Computed properties of Ca4Co4SiGeN2 (C2/m)

Ca4Co4SiGeN2 was modelled from Ca2Co2GeN (Immm; itself a constructed crystal) by replacing 50% of the Ge by Si in an ordered pattern.

We optimised the atoms and lattice with plane-wave r2SCAN in VASP, keeping the symmetry. For comparison we relaxed it with PBEsol (VASP) and the machine-learned potential MACE-MPA-0.

Computing times, on virtual CPUs of a shared Intel Xeon server
Method | k-points | One run
r2SCAN (VASP) | 6×6×5 | not given
r2SCAN (GPAW) | 6×6×5 | 16 min on 8 CPUs
PBEsol (VASP) | 6×6×5 | not given
mBEEF (VASP) | 6×6×5 | not given
MACE-MPA-0 | n/a | under 1 s on 1 CPU
PBEsol+DMFT (w2dynamics) | 6×6×6 | not given
One run is the wall time to compute the 12-atom cell from scratch, at fixed geometry with those k-points, plus any analysis of its bands, orbitals and charges, which differs between methods. DMFT's k-points and times are for primitive cells, which can have fewer atoms, and one run covers its bands and all the iterations of its loop.

The properties listed below are for a state with no moment on Co. The density of states is a broadened average over interpolated bands, and can be 20% or more from the value at the Fermi level itself.

Method | Formation energy (eV/atom) | Volume per atom (Å³) | Bulk modulus (GPa) | Density of states within 0.4 eV of E_F (states/eV per atom)
r2SCAN | −0.605 | 16.71 | n/a | 0.50
PBEsol | −0.678 | 16.41 | n/a | 0.52
MACE-MPA-0 | −0.575 | 16.52 | 73 | n/a

It has no band gap in r2SCAN, and the states at the Fermi level are mainly Co d. Dynamical mean-field theory (PBEsol+DMFT in w2dynamics; U = 8.1 eV and J = 0.88 eV on Co d; a static U of 6 eV on N p) describes the paramagnet at 600 K. Such results depend on U and J, and some true Mott insulators stay metals. The paramagnet is a Fermi liquid. It has a mass enhancement of 1.4 and no large unscreened d moment.

At 0 K, MACE-MPA-0 finds no imaginary vibration in a supercell of 48 atoms.

{"space_group": "C2/m (No. 12)", "abc_angstrom": [7.121, 8.775, 7.122], "angles": [90, 115.65, 90], "sites": [["N", "2c", 0, 0, 0.5], ["N", "2b", 0, 0.5, 0], ["Ca", "8j", 0.2506, 0.3132, 0.2507], ["Co", "4i", 0.1495, 0, 0.3609], ["Co", "4i", 0.3611, 0, 0.1493], ["Si", "2d", 0, 0.5, 0.5], ["Ge", "2a", 0, 0, 0]]}